Relaxed structures: amorphous Al0.9Y0.1O1.09N0.27 on 4H-SiC

The learned potential PET-MAD made the insulator by melting and quenching. DFT then relaxed each cell, the stacks only partly.

A periodic stack with two interfaces, and hydrogen caps where the channel is cut (Al45C120H24N16O63Si120Y5), relaxed in r2SCAN:
393
Lattice="9.2284 5.328 0 -9.2284 5.328 0 0 0 45.2678" pbc="T T T"
Si -6.186 5.343 0.035
Si 0.023 5.276 0.021
Si 3.075 5.312 0.027
Si 6.136 5.296 0.019
Si -1.539 2.66 0.082
Si 1.576 2.652 0.087
C -4.609 4.455 0.548
C 0.022 7.089 0.542
C 0.011 1.788 0.649
C -1.532 4.438 0.633
C 1.55 4.43 0.648
C 4.606 4.4 0.605
C 7.684 4.436 0.614
C -7.722 4.458 0.637
C -3.05 7.08 0.599
C 3.07 7.114 0.587
C 6.14 7.09 0.615
C -6.15 7.09 0.682
Si 0.005 1.773 2.531
Si -4.609 4.444 2.478
Si -1.541 4.445 2.518
Si 1.541 4.439 2.535
Si 4.615 4.428 2.501
Si 7.687 4.437 2.507
Si -6.147 7.101 2.537
Si -3.072 7.097 2.486
Si 0.004 7.1 2.486
Si 3.076 7.109 2.494
Si 6.145 7.099 2.507
Si 1.53 9.771 2.517
C -1.538 0.888 3.142
C 1.538 0.888 3.142
C -6.152 3.552 3.142
C -3.076 3.552 3.142
C 0 3.552 3.142
C 3.076 3.552 3.142
C 6.152 3.552 3.142
C -4.614 6.216 3.142
C -1.538 6.216 3.142
C 1.538 6.216 3.142
C 4.614 6.216 3.142
C 0 8.88 3.142
Si -1.538 0.888 5.036
Si 1.538 0.888 5.036
Si -6.152 3.552 5.036
Si -3.076 3.552 5.036
Si 0 3.552 5.036
Si 3.076 3.552 5.036
Si 6.152 3.552 5.036
Si -4.614 6.216 5.036
Si -1.538 6.216 5.036
Si 1.538 6.216 5.036
Si 4.614 6.216 5.036
Si 0 8.88 5.036
C -3.076 1.776 5.666
C 0 1.776 5.666
C 3.076 1.776 5.666
C -7.69 4.44 5.666
C -4.614 4.44 5.666
C -1.538 4.44 5.666
C 1.538 4.44 5.666
C 4.614 4.44 5.666
C 7.69 4.44 5.666
C -3.076 7.104 5.666
C 0 7.104 5.666
C 3.076 7.104 5.666
Si -3.076 1.776 7.554
Si 0 1.776 7.554
Si 3.076 1.776 7.554
Si -7.69 4.44 7.554
Si -4.614 4.44 7.554
Si -1.538 4.44 7.554
Si 1.538 4.44 7.554
Si 4.614 4.44 7.554
Si 7.69 4.44 7.554
Si -3.076 7.104 7.554
Si 0 7.104 7.554
Si 3.076 7.104 7.554
C 0 0 8.178
C -4.614 2.664 8.178
C -1.538 2.664 8.178
C 1.538 2.664 8.178
C 4.614 2.664 8.178
C -6.152 5.328 8.178
C -3.076 5.328 8.178
C 0 5.328 8.178
C 3.076 5.328 8.178
C 6.152 5.328 8.178
C -1.538 7.992 8.178
C 1.538 7.992 8.178
Si 0 0 10.071
Si -4.614 2.664 10.071
Si -1.538 2.664 10.071
Si 1.538 2.664 10.071
Si 4.614 2.664 10.071
Si -6.152 5.328 10.071
Si -3.076 5.328 10.071
Si 0 5.328 10.071
Si 3.076 5.328 10.071
Si 6.152 5.328 10.071
Si -1.538 7.992 10.071
Si 1.538 7.992 10.071
C -3.076 1.776 10.702
C 0 1.776 10.702
C 3.076 1.776 10.702
C -7.69 4.44 10.702
C -4.614 4.44 10.702
C -1.538 4.44 10.702
C 1.538 4.44 10.702
C 4.614 4.44 10.702
C 7.69 4.44 10.702
C -3.076 7.104 10.702
C 0 7.104 10.702
C 3.076 7.104 10.702
H -3.076 1.776 11.772
H 0 1.776 11.772
H 3.076 1.776 11.772
H -7.69 4.44 11.772
H -4.614 4.44 11.772
H -1.538 4.44 11.772
H 1.538 4.44 11.772
H 4.614 4.44 11.772
H 7.69 4.44 11.772
H -3.076 7.104 11.772
H 0 7.104 11.772
H 3.076 7.104 11.772
H -3.076 1.776 15.632
H 0 1.776 15.632
H 3.076 1.776 15.632
H -7.69 4.44 15.632
H -4.614 4.44 15.632
H -1.538 4.44 15.632
H 1.538 4.44 15.632
H 4.614 4.44 15.632
H 7.69 4.44 15.632
H -3.076 7.104 15.632
H 0 7.104 15.632
H 3.076 7.104 15.632
C -3.076 1.776 16.702
C 0 1.776 16.702
C 3.076 1.776 16.702
C -7.69 4.44 16.702
C -4.614 4.44 16.702
C -1.538 4.44 16.702
C 1.538 4.44 16.702
C 4.614 4.44 16.702
C 7.69 4.44 16.702
C -3.076 7.104 16.702
C 0 7.104 16.702
C 3.076 7.104 16.702
Si 0 0 17.333
Si -4.614 2.664 17.333
Si -1.538 2.664 17.333
Si 1.538 2.664 17.333
Si 4.614 2.664 17.333
Si -6.152 5.328 17.333
Si -3.076 5.328 17.333
Si 0 5.328 17.333
Si 3.076 5.328 17.333
Si 6.152 5.328 17.333
Si -1.538 7.992 17.333
Si 1.538 7.992 17.333
C 0 0 19.227
C -4.614 2.664 19.227
C -1.538 2.664 19.227
C 1.538 2.664 19.227
C 4.614 2.664 19.227
C -6.152 5.328 19.227
C -3.076 5.328 19.227
C 0 5.328 19.227
C 3.076 5.328 19.227
C 6.152 5.328 19.227
C -1.538 7.992 19.227
C 1.538 7.992 19.227
Si -3.076 1.776 19.85
Si 0 1.776 19.85
Si 3.076 1.776 19.85
Si -7.69 4.44 19.85
Si -4.614 4.44 19.85
Si -1.538 4.44 19.85
Si 1.538 4.44 19.85
Si 4.614 4.44 19.85
Si 7.69 4.44 19.85
Si -3.076 7.104 19.85
Si 0 7.104 19.85
Si 3.076 7.104 19.85
C -3.076 1.776 21.738
C 0 1.776 21.738
C 3.076 1.776 21.738
C -7.69 4.44 21.738
C -4.614 4.44 21.738
C -1.538 4.44 21.738
C 1.538 4.44 21.738
C 4.614 4.44 21.738
C 7.69 4.44 21.738
C -3.076 7.104 21.738
C 0 7.104 21.738
C 3.076 7.104 21.738
Si -1.538 0.888 22.369
Si 1.538 0.888 22.369
Si -6.152 3.552 22.369
Si -3.076 3.552 22.369
Si 0 3.552 22.369
Si 3.076 3.552 22.369
Si 6.152 3.552 22.369
Si -4.614 6.216 22.369
Si -1.538 6.216 22.369
Si 1.538 6.216 22.369
Si 4.614 6.216 22.369
Si 0 8.88 22.369
C -1.538 0.888 24.262
C 1.538 0.888 24.262
C -6.152 3.552 24.262
C -3.076 3.552 24.262
C 0 3.552 24.262
C 3.076 3.552 24.262
C 6.152 3.552 24.262
C -4.614 6.216 24.262
C -1.538 6.216 24.262
C 1.538 6.216 24.262
C 4.614 6.216 24.262
C 0 8.88 24.262
Si -3.073 1.785 24.925
Si -0.005 1.786 24.888
Si -4.611 4.433 24.889
Si -1.541 4.434 24.931
Si 1.522 4.442 24.9
Si 4.621 4.44 24.879
Si 7.687 4.444 24.902
Si -6.153 7.101 24.862
Si -3.062 7.11 24.913
Si -0.006 7.099 24.906
Si 3.074 7.101 24.874
Si 1.544 9.761 24.884
C -6.147 7.099 26.727
C 3.07 7.088 26.729
C -3.078 1.8 26.843
C -0.006 1.805 26.769
C -4.612 4.429 26.782
C 1.495 4.44 26.799
C 4.629 4.434 26.763
C 7.686 4.478 26.819
C -0.021 7.103 26.789
C 1.551 9.753 26.772
C -1.563 4.432 26.858
C -3.046 7.127 26.851
Si 0.029 0.046 27.323
Si 1.544 2.65 27.343
Si 4.606 2.663 27.349
Si 3.068 5.312 27.338
Si -6.133 5.325 27.357
Si -3.103 5.326 27.418
Si 6.13 5.359 27.423
Si 1.538 7.939 27.4
Si 4.568 7.977 27.431
Si -0.059 5.349 27.511
Si -1.481 8.054 27.503
Si -1.528 2.664 27.589
O 1.666 2.53 29.023
O 4.45 2.602 29.008
N 3.073 5.21 29.025
O -9.054 5.405 28.974
O -6.04 5.368 29.02
O -3.225 5.448 29.092
O 6.022 5.485 29.103
N 1.515 7.853 29.121
O 4.342 7.909 29.059
O -1.25 8.252 29.158
N -1.39 2.595 29.305
N -0.162 5.388 29.276
Al 0.266 9.107 29.802
Al 3.083 3.519 29.931
Al 1.631 6.022 29.94
Al 4.395 5.999 30.099
Al -7.612 6.256 30.091
Al -4.567 6.459 30.099
Al 2.943 8.677 30.121
Al -1.818 5.845 30.189
Al 7.076 6.518 30.22
Al -0.134 3.599 30.36
O 1.538 4.335 30.899
N -7.708 4.511 30.929
O -3.005 6.93 31.031
O 3.016 6.94 31.066
O 4.269 4.287 31.168
O 5.608 6.825 31.2
N -6.091 6.893 31.181
O 0.385 2.016 31.395
O 7.794 5.267 31.395
O -5.224 3.954 31.549
O -1.324 4.708 31.536
Y 6.174 3.684 32.003
Al -6.469 5.186 32.167
Al 4.362 7.643 32.204
Al -0.254 0.74 32.486
Y 2.372 3.332 32.689
Al -1.326 5.093 33.254
O -8.122 5.359 33.378
O 2.503 5.41 33.477
O -1.173 1.709 33.848
O 0.191 4.207 33.818
O -5.649 5.468 33.769
O -0.463 6.666 33.765
N 4.66 7.268 33.922
O -3.122 7.596 33.885
O 6.317 4.934 33.977
O 3.855 3.291 34.297
Al 1.026 5.835 34.252
Al 6.304 6.671 34.43
Al -4.198 6.182 34.514
N -2.532 5.222 34.712
Al -0.07 2.73 34.795
Al -7.112 5.587 34.821
Al 3.548 6.125 34.767
O 1.568 2.057 34.924
Al 5.456 3.792 35.007
Al -1.703 7.079 35.051
O 1.947 6.576 35.557
Al 3.032 2.75 35.786
O 4.424 5.005 36.037
O -2.875 2.189 36.06
Al -2.396 3.976 36.102
N -5.093 6.669 36.086
O -2.575 8.401 36.108
O -0.611 3.557 36.242
O -7.418 4.627 36.268
O -0.61 7.05 36.633
O 2.264 3.833 36.97
Y 1.59 7.723 37.362
N -3.536 4.33 37.52
Al -3.893 2.446 37.569
Al 0.582 3.351 37.606
Al -4.474 5.93 37.604
O 3.747 6.987 37.6
Al -1.883 7.809 37.577
Al 3.539 5.074 37.695
O 0.734 1.66 37.772
Al -7.571 5.58 37.775
O -3.228 7.004 38.531
O -5.981 5.88 38.606
O -0.236 4.322 38.819
O 1.188 9.559 38.794
O -1.679 8.988 38.903
O 2.322 5.337 39.046
O -3.056 2.128 39.09
O 4.557 4.205 39.108
O 0.345 7.19 39.481
Y -2.501 4.421 39.628
Al -3.305 8.512 39.627
Al -0.096 8.883 39.73
Al 0.634 5.467 39.82
Al -5.983 5.456 40.288
Al 3.338 4.782 40.463
Al 6.16 6.852 40.702
N -4.44 4.988 40.934
O -1.067 5.479 41.148
O 4.615 5.976 41.199
O -2.879 8.335 41.309
O 1.627 5.463 41.366
O 7.481 5.925 41.447
O -2.651 3.126 41.501
O 2.921 3.302 41.473
O -7.192 5.904 41.464
O 0.067 9.159 41.458
O 0.037 3.123 41.818
Y 0.151 7.037 42.265
Al -4.004 4.028 42.434
Al -0.672 1.64 42.51
Al 1.509 4.024 42.451
Al -1.323 4.245 42.532
Al 7.552 4.384 42.545
Al 3.026 1.798 42.671
Al -7.893 4.68 42.717
Al -3.09 7.151 42.746
Al 4.526 6.161 42.965
N -2.842 5.249 43.38
N -0.176 0.123 43.502
N -4.659 7.579 43.535
N 4.602 7.931 43.46
N -1.592 8.038 43.486
O 0.119 5.086 43.596
O 3.094 5.311 43.63
O 6.046 5.266 43.595
O 1.484 8.317 43.563
O -1.463 2.723 43.711
O 1.743 2.689 43.691
O -6.446 5.426 43.661
Si -3.036 5.317 45.149
Si -0.044 0.037 45.248
Si -4.62 2.679 45.17
Si -4.616 7.904 45.193
Si -1.542 7.991 45.208
Si 1.552 8.049 45.23

A periodic stack with two interfaces, and hydrogen caps where the channel is cut (Al45C120H24N16O63Si120Y5), relaxed in r2SCAN:
393
Lattice="9.2284 5.328 0 -9.2284 5.328 0 0 0 45.101" pbc="T T T"
Si -1.549 2.647 0.023
Si -4.587 2.682 0.011
Si -6.128 5.3 0.021
Si -3.079 5.332 0.054
Si 0.002 10.653 0.158
C -6.115 7.093 0.547
C 3.083 7.079 0.522
C -7.673 4.433 0.647
C -1.538 4.434 0.605
C 1.554 4.422 0.625
C 4.627 4.434 0.587
C -3.077 7.103 0.628
C 0.008 7.086 0.615
C -1.549 9.742 0.601
C -0.001 1.775 0.671
C -4.608 4.442 0.654
C 6.145 7.106 0.664
Si -0.001 1.782 2.538
Si -7.685 4.437 2.534
Si -4.612 4.442 2.534
Si -1.537 4.438 2.507
Si 1.542 4.441 2.505
Si 4.615 4.438 2.493
Si -6.14 7.103 2.486
Si -3.078 7.106 2.513
Si 0.002 7.1 2.498
Si 3.076 7.091 2.478
Si 6.149 7.103 2.525
Si -1.546 9.758 2.51
C -1.538 0.888 3.142
C 1.538 0.888 3.142
C -6.152 3.552 3.142
C -3.076 3.552 3.142
C 0 3.552 3.142
C 3.076 3.552 3.142
C 6.152 3.552 3.142
C -4.614 6.216 3.142
C -1.538 6.216 3.142
C 1.538 6.216 3.142
C 4.614 6.216 3.142
C 0 8.88 3.142
Si -1.538 0.888 5.036
Si 1.538 0.888 5.036
Si -6.152 3.552 5.036
Si -3.076 3.552 5.036
Si 0 3.552 5.036
Si 3.076 3.552 5.036
Si 6.152 3.552 5.036
Si -4.614 6.216 5.036
Si -1.538 6.216 5.036
Si 1.538 6.216 5.036
Si 4.614 6.216 5.036
Si 0 8.88 5.036
C -3.076 1.776 5.666
C 0 1.776 5.666
C 3.076 1.776 5.666
C -7.69 4.44 5.666
C -4.614 4.44 5.666
C -1.538 4.44 5.666
C 1.538 4.44 5.666
C 4.614 4.44 5.666
C 7.69 4.44 5.666
C -3.076 7.104 5.666
C 0 7.104 5.666
C 3.076 7.104 5.666
Si -3.076 1.776 7.554
Si 0 1.776 7.554
Si 3.076 1.776 7.554
Si -7.69 4.44 7.554
Si -4.614 4.44 7.554
Si -1.538 4.44 7.554
Si 1.538 4.44 7.554
Si 4.614 4.44 7.554
Si 7.69 4.44 7.554
Si -3.076 7.104 7.554
Si 0 7.104 7.554
Si 3.076 7.104 7.554
C 0 0 8.178
C -4.614 2.664 8.178
C -1.538 2.664 8.178
C 1.538 2.664 8.178
C 4.614 2.664 8.178
C -6.152 5.328 8.178
C -3.076 5.328 8.178
C 0 5.328 8.178
C 3.076 5.328 8.178
C 6.152 5.328 8.178
C -1.538 7.992 8.178
C 1.538 7.992 8.178
Si 0 0 10.071
Si -4.614 2.664 10.071
Si -1.538 2.664 10.071
Si 1.538 2.664 10.071
Si 4.614 2.664 10.071
Si -6.152 5.328 10.071
Si -3.076 5.328 10.071
Si 0 5.328 10.071
Si 3.076 5.328 10.071
Si 6.152 5.328 10.071
Si -1.538 7.992 10.071
Si 1.538 7.992 10.071
C -3.076 1.776 10.702
C 0 1.776 10.702
C 3.076 1.776 10.702
C -7.69 4.44 10.702
C -4.614 4.44 10.702
C -1.538 4.44 10.702
C 1.538 4.44 10.702
C 4.614 4.44 10.702
C 7.69 4.44 10.702
C -3.076 7.104 10.702
C 0 7.104 10.702
C 3.076 7.104 10.702
H -3.076 1.776 11.772
H 0 1.776 11.772
H 3.076 1.776 11.772
H -7.69 4.44 11.772
H -4.614 4.44 11.772
H -1.538 4.44 11.772
H 1.538 4.44 11.772
H 4.614 4.44 11.772
H 7.69 4.44 11.772
H -3.076 7.104 11.772
H 0 7.104 11.772
H 3.076 7.104 11.772
H -3.076 1.776 15.632
H 0 1.776 15.632
H 3.076 1.776 15.632
H -7.69 4.44 15.632
H -4.614 4.44 15.632
H -1.538 4.44 15.632
H 1.538 4.44 15.632
H 4.614 4.44 15.632
H 7.69 4.44 15.632
H -3.076 7.104 15.632
H 0 7.104 15.632
H 3.076 7.104 15.632
C -3.076 1.776 16.702
C 0 1.776 16.702
C 3.076 1.776 16.702
C -7.69 4.44 16.702
C -4.614 4.44 16.702
C -1.538 4.44 16.702
C 1.538 4.44 16.702
C 4.614 4.44 16.702
C 7.69 4.44 16.702
C -3.076 7.104 16.702
C 0 7.104 16.702
C 3.076 7.104 16.702
Si 0 0 17.333
Si -4.614 2.664 17.333
Si -1.538 2.664 17.333
Si 1.538 2.664 17.333
Si 4.614 2.664 17.333
Si -6.152 5.328 17.333
Si -3.076 5.328 17.333
Si 0 5.328 17.333
Si 3.076 5.328 17.333
Si 6.152 5.328 17.333
Si -1.538 7.992 17.333
Si 1.538 7.992 17.333
C 0 0 19.227
C -4.614 2.664 19.227
C -1.538 2.664 19.227
C 1.538 2.664 19.227
C 4.614 2.664 19.227
C -6.152 5.328 19.227
C -3.076 5.328 19.227
C 0 5.328 19.227
C 3.076 5.328 19.227
C 6.152 5.328 19.227
C -1.538 7.992 19.227
C 1.538 7.992 19.227
Si -3.076 1.776 19.85
Si 0 1.776 19.85
Si 3.076 1.776 19.85
Si -7.69 4.44 19.85
Si -4.614 4.44 19.85
Si -1.538 4.44 19.85
Si 1.538 4.44 19.85
Si 4.614 4.44 19.85
Si 7.69 4.44 19.85
Si -3.076 7.104 19.85
Si 0 7.104 19.85
Si 3.076 7.104 19.85
C -3.076 1.776 21.738
C 0 1.776 21.738
C 3.076 1.776 21.738
C -7.69 4.44 21.738
C -4.614 4.44 21.738
C -1.538 4.44 21.738
C 1.538 4.44 21.738
C 4.614 4.44 21.738
C 7.69 4.44 21.738
C -3.076 7.104 21.738
C 0 7.104 21.738
C 3.076 7.104 21.738
Si -1.538 0.888 22.369
Si 1.538 0.888 22.369
Si -6.152 3.552 22.369
Si -3.076 3.552 22.369
Si 0 3.552 22.369
Si 3.076 3.552 22.369
Si 6.152 3.552 22.369
Si -4.614 6.216 22.369
Si -1.538 6.216 22.369
Si 1.538 6.216 22.369
Si 4.614 6.216 22.369
Si 0 8.88 22.369
C -1.538 0.888 24.262
C 1.538 0.888 24.262
C -6.152 3.552 24.262
C -3.076 3.552 24.262
C 0 3.552 24.262
C 3.076 3.552 24.262
C 6.152 3.552 24.262
C -4.614 6.216 24.262
C -1.538 6.216 24.262
C 1.538 6.216 24.262
C 4.614 6.216 24.262
C 0 8.88 24.262
Si -3.076 1.777 24.891
Si 0.007 1.786 24.893
Si 3.066 1.778 24.898
Si -4.615 4.439 24.888
Si -1.539 4.435 24.908
Si 1.546 4.445 24.91
Si 4.612 4.441 24.882
Si -3.075 7.104 24.91
Si -0.005 7.109 24.901
Si 3.072 7.098 24.915
Si -1.54 9.759 24.886
Si 1.538 9.763 24.873
C 4.603 4.434 26.736
C -3.073 1.778 26.777
C 0.016 1.802 26.805
C 3.032 1.777 26.798
C -4.621 4.439 26.768
C -1.531 4.427 26.837
C 1.549 4.464 26.832
C -3.085 7.1 26.791
C -0.018 7.12 26.78
C 3.063 7.099 26.817
C -1.535 9.763 26.772
C 1.535 9.766 26.755
Si 0.006 0.004 27.296
Si -6.162 5.325 27.333
Si 6.133 5.309 27.347
Si -1.542 2.638 27.427
Si 4.582 2.647 27.421
Si -3.086 5.334 27.429
Si 0 5.369 27.383
Si 4.606 7.982 27.442
Si 1.545 2.711 27.494
Si 3.116 5.33 27.451
Si -1.565 7.985 27.501
Si 1.516 7.993 27.472
O 0.043 0.078 29.002
O -6.202 5.13 29.026
O -3.197 5.176 29.045
O -0.025 5.508 29.044
O -1.4 2.419 29.137
N 4.502 2.693 29.079
O 3.315 5.28 29.144
N 6.149 5.29 29.087
N 4.625 7.975 29.15
O 1.569 2.941 29.183
N -1.617 7.981 29.235
N 1.337 8.123 29.162
Al -4.617 4.38 29.662
Al 7.701 5.999 29.703
Al -7.77 4.487 29.757
Al 4.71 6.295 29.843
Al -0.068 7.173 29.814
Al -3.217 8.724 29.793
Al 3.159 3.416 30.083
Y -0.25 3.861 30.509
O 5.29 3.834 31.332
O -4.756 4.826 31.365
O 7.76 5.455 31.381
O 3.127 2.125 31.542
N -7.796 5.045 31.506
O 0.314 6.62 31.511
O 2.443 4.52 31.597
O 5.145 6.425 31.58
Al 0.029 0.766 32.094
O -0.396 2.454 32.108
O -1.745 4.919 32.064
Al -6.087 5.808 32.094
Al 6.205 4.936 32.343
O 2.662 7.834 32.3
Al 2.01 6.105 32.419
Al -3.435 4.827 32.571
Al 3.186 3.331 32.798
Al 4.367 7.399 32.835
Al -0.687 6.093 32.896
Al 1.708 9.189 32.959
O -2.174 8.796 33.268
O -4.063 6.205 33.51
N -3.772 3.324 33.626
O 0.826 5.414 33.602
O 3.487 6.072 33.665
N -6.57 5.22 33.847
O -0.063 0.599 33.898
O 6.613 5.76 33.948
O 1.88 2.763 33.986
O 4.489 3.633 33.976
O 0.44 8.619 34.039
Y -1.72 2.448 34.101
Al -3.245 7.653 34.156
O -1.599 6.523 34.311
Al -1.169 9.832 34.299
Al 1.538 1.108 34.676
Al 1.171 4.18 34.84
Al 4.069 5.078 34.981
Y -4.873 4.668 35.19
N -0.45 3.888 35.621
O 2.538 4.67 35.827
Al -1.208 5.586 35.78
Al 0.522 8.248 35.775
O -3.394 7.838 35.946
N -0.899 9.468 36.16
O -2.877 5.184 36.278
O 4.64 6.144 36.273
O 0.165 6.645 36.398
N 1.047 1.289 36.462
O 2.162 8.588 36.482
O -1.722 1.552 36.702
O -5.4 6.225 36.75
Al -0.401 0.352 37.026
Al -2.317 8.676 37.003
Al -0.27 2.943 37.193
Al -3.643 6.395 37.3
Al 5.952 6.192 37.381
Y 2.365 6.145 37.47
Al 2.479 1.816 37.582
O 1.329 3.193 38.137
O 6.066 4.49 38.054
O -2.204 7.304 38.091
Al 2.293 9.161 38.144
O 0.603 9.07 38.729
O 3.903 2.433 38.819
O -0.491 0.836 38.855
O -3.884 5.412 38.863
O -6.812 5.573 38.943
O 5.921 7.06 38.897
O 3.224 7.953 38.897
O 3.777 5.411 39.03
O 0.827 5.846 39.045
N -1.156 3.698 39.141
Al 4.721 3.975 39.253
Al 0.652 4.148 39.522
Y -0.608 7.273 39.5
Al -1.707 2.009 39.63
Al -8.486 5.231 39.674
Al -5.224 6.174 39.677
Al 4.371 6.986 39.809
Al -2.657 4.693 40.012
O 5.217 3.635 40.964
O 1.461 3.898 40.994
N -2.098 6.369 41.024
N -3.669 3.578 41.103
O -1.822 1.327 41.227
O -8.249 4.809 41.259
O -4.877 6.165 41.388
O 4.58 6.311 41.421
Al -3.621 7.399 41.84
Al -3.416 2.087 42.206
Al -4.472 4.593 42.442
Al 4.732 4.763 42.396
Al 1.419 4.213 42.66
Al -1.414 6.073 42.697
Al -1.36 0.793 42.798
Al -7.761 4.482 42.836
O 4.859 2.852 43.344
N 0.049 5.242 43.343
N 6.18 5.505 43.338
O 3.086 4.976 43.352
O -6.128 5.058 43.429
O -1.605 7.7 43.432
O 1.45 8.195 43.446
O -1.605 2.425 43.496
O 1.492 2.672 43.492
O -4.438 2.934 43.484
O -3.117 5.402 43.46
O -9.185 5.348 43.571
Si 0.029 5.302 45.048
Si 3.082 5.265 45.036
Si -4.561 8.008 45.007
Si 1.537 2.639 45.095
Si 6.149 5.355 45.062
Si -1.532 7.944 45.06
Si 1.519 7.975 45.056
